Relaxed crystal structures

SrNb2O6 (Pbcn), relaxed in r2SCAN+rVV10:
{"group": "Pbcn", "cell": {"a": 15.41, "b": 5.867, "c": 5.281}, "sites": [["Sr", "4c", 0, 0.2346, 0.75], ["Nb", "8d", 0.1682, 0.316, 0.3056], ["O", "8d", 0.0936, 0.0996, 0.3945], ["O", "8d", 0.1033, 0.442, 0.0256], ["O", "8d", 0.2566, 0.1452, 0.1274]]}

BaNb2O6 (Pbcn), relaxed in r2SCAN+rVV10:
{"group": "Pbcn", "cell": {"a": 15.962, "b": 6.136, "c": 5.309}, "sites": [["Ba", "4c", 0, 0.2352, 0.75], ["Nb", "8d", 0.1718, 0.3198, 0.2894], ["O", "8d", 0.0974, 0.1151, 0.3653], ["O", "8d", 0.1114, 0.449, 0.0113], ["O", "8d", 0.2547, 0.1541, 0.1056]]}

CaNb2O6 (Aea2), relaxed in r2SCAN+rVV10:
{"group": "Aea2", "cell": {"a": 5.674, "b": 15.038, "c": 5.202}, "sites": [["Ca", "4a", 0, 0, 0.75], ["Nb", "8b", 0.0575, 0.1646, 0.3117], ["O", "8b", 0.837, 0.0882, 0.4124], ["O", "8b", 0.1874, 0.0979, 0.028], ["O", "8b", 0.8878, 0.2573, 0.1327]]}

MgTaNbO6 (P21/c), relaxed in r2SCAN:
{"group": "P2_1/c", "cell": {"a": 5.035, "b": 14.202, "c": 5.714, "beta": 90.18}, "sites": [["Mg", "4e", 0.7532, -0.0005, 0.1631], ["Nb", "4e", 0.2549, 0.1588, 0.3196], ["Ta", "4e", 0.7549, 0.1607, 0.6816], ["O", "4e", 0.4105, 0.0791, 0.118], ["O", "4e", 0.9289, 0.0959, 0.3982], ["O", "4e", 0.0799, 0.2554, 0.13], ["O", "4e", 0.9087, 0.0795, 0.8869], ["O", "4e", 0.4283, 0.0961, 0.6081], ["O", "4e", 0.583, 0.256, 0.8794]]}
